Relaxed crystal structures

BaSrZrNbO6 (F-43m), relaxed in r2SCAN:
{"group": "F-43m", "cell": {"a": 8.245}, "sites": [["Ba", "4a", 0, 0, 0], ["Sr", "4b", 0.5, 0.5, 0.5], ["Zr", "4c", 0.25, 0.25, 0.25], ["Nb", "4d", 0.75, 0.75, 0.75], ["O", "24g", 0.5047, 0.25, 0.25]]}

Sm2Cu2Cd (P4/mbm), relaxed in r2SCAN:
{"group": "P4/mbm", "cell": {"a": 7.628, "c": 3.761}, "sites": [["Sm", "4g", 0.1754, 0.6754, 0], ["Cu", "4h", 0.3818, 0.8818, 0.5], ["Cd", "2b", 0, 0, 0.5]]}

NaBa2O (Cmme), relaxed in r2SCAN:
{"group": "Cmme", "cell": {"a": 6.587, "b": 15.432, "c": 7.148}, "sites": [["Na", "4g", 0, 0.25, 0.3254], ["Ba", "8m", 0, 0.0858, 0.8129], ["O", "4a", 0.25, 0, 0]]}

Li2SrZn2Si2 (R-3m), relaxed in r2SCAN:
{"group": "R-3m", "cell": {"a": 4.223, "c": 25.659}, "sites": [["Li", "6c", 0, 0, 0.1397], ["Sr", "3a", 0, 0, 0], ["Zn", "6c", 0, 0, 0.4276], ["Si", "6c", 0, 0, 0.2463]]}

Ho2HgPb3 (Cmmm), relaxed in r2SCAN:
{"group": "Cmmm", "cell": {"a": 4.487, "b": 15.547, "c": 4.592}, "sites": [["Ho", "4i", 0, 0.351, 0], ["Hg", "2c", 0.5, 0, 0.5], ["Pb", "2a", 0, 0, 0], ["Pb", "4j", 0, 0.1752, 0.5]]}

LaCuSi (P63/mmc), relaxed in PBEsol:
{"group": "P6_3/mmc", "cell": {"a": 4.18, "c": 8.215}, "sites": [["La", "2a", 0, 0, 0], ["Cu", "2c", "1/3", "2/3", 0.25], ["Si", "2d", "1/3", "2/3", 0.75]]}

Ho2HgPb3 (Amm2), relaxed in r2SCAN:
{"group": "Amm2", "cell": {"a": 4.44, "b": 4.481, "c": 16.333}, "sites": [["Ho", "2a", 0, 0, 0.101], ["Ho", "2b", 0.5, 0, 0.9091], ["Hg", "2a", 0, 0, 0.7466], ["Pb", "2b", 0.5, 0, 0.2592], ["Pb", "2a", 0, 0, 0.4322], ["Pb", "2b", 0.5, 0, 0.5737]]}

Li2SrZn2Si2 (R-3m), relaxed in r2SCAN:
{"group": "R-3m", "cell": {"a": 4.317, "c": 24.028}, "sites": [["Zn", "6c", 0, 0, 0.1348], ["Sr", "3a", 0, 0, 0], ["Li", "6c", 0, 0, 0.4369], ["Si", "6c", 0, 0, 0.2424]]}

Li2SrZn2Si2 (C2/m), relaxed in r2SCAN:
{"group": "C2/m", "cell": {"a": 7.462, "b": 4.334, "c": 8.465, "beta": 109.07}, "sites": [["Sr", "2a", 0, 0, 0], ["Zn", "4i", 0.1479, 0, 0.4044], ["Li", "4i", 0.4529, 0, 0.3128], ["Si", "4i", 0.2281, 0, 0.7262]]}
